Relaxed surfaces of V2O5 (Pnma)

Miller indices refer to the conventional cell with roughly a = 7.9 Å, b = 6.5 Å, c = 7.3 Å. A slab's termination, or an adsorbate's site, needn't be the most stable one. Unless it was free, the lattice is the bulk crystal's, which may come from another functional.

A (100) slab with H2O added as an adsorbate (H2O21V8), relaxed in r2SCAN with the first 18 atoms held:
31
Lattice="6.4574 0 0 0 7.5182 0 0 0 23.359" pbc="T T F"
O 4.843 7.217 5.893
O 0.037 1.509 7.04
O 3.192 1.509 7.04
V 4.843 0.717 7.082
O 4.843 4.813 7.602
V 1.614 1.868 7.785
O 1.614 3.624 8.071
O 4.843 7.292 8.537
V 4.843 5.523 8.991
O 1.614 1.206 9.223
O 0.198 5.63 9.436
O 3.031 5.63 9.436
V 1.614 4.678 9.467
O 4.843 3.836 10.062
O 1.614 3.682 10.797
O 3.427 1.888 11.423
O 6.259 1.888 11.423
V 4.843 2.84 11.392
O 4.831 6.318 11.369
V 1.618 1.967 11.878
O 1.587 0.254 12.369
O 4.849 3.961 12.747
V 4.811 5.757 12.859
O 1.638 2.721 13.27
O 3.317 6.206 13.634
O 6.253 6.267 13.689
V 1.582 6.768 13.838
H 1.81 4.122 14.389
O 1.556 4.899 14.928
O 1.605 0.261 15.03
H 0.642 4.723 15.185

A (100) slab with NH3 added as an adsorbate (H3NO20V8), relaxed in r2SCAN with the first 18 atoms held:
32
Lattice="6.4574 0 0 0 7.5182 0 0 0 23.359" pbc="T T F"
O 4.843 7.217 5.893
O 0.037 1.509 7.04
O 3.192 1.509 7.04
V 4.843 0.717 7.082
O 4.843 4.813 7.602
V 1.614 1.868 7.785
O 1.614 3.624 8.071
O 4.843 7.292 8.537
V 4.843 5.523 8.991
O 1.614 1.206 9.223
O 0.198 5.63 9.436
O 3.031 5.63 9.436
V 1.614 4.678 9.467
O 4.843 3.836 10.062
O 1.614 3.682 10.797
O 3.427 1.888 11.423
O 6.259 1.888 11.423
V 4.843 2.84 11.392
O 4.846 6.324 11.385
V 1.614 1.954 11.875
O 1.615 0.242 12.367
O 4.842 3.965 12.749
V 4.845 5.76 12.872
O 1.614 2.701 13.267
O 3.379 6.247 13.684
O 6.314 6.24 13.684
V 1.617 6.789 13.869
H 1.626 4.142 14.49
O 1.615 0.297 15.058
N 1.62 4.975 15.084
H 0.792 4.933 15.666
H 2.443 4.941 15.673
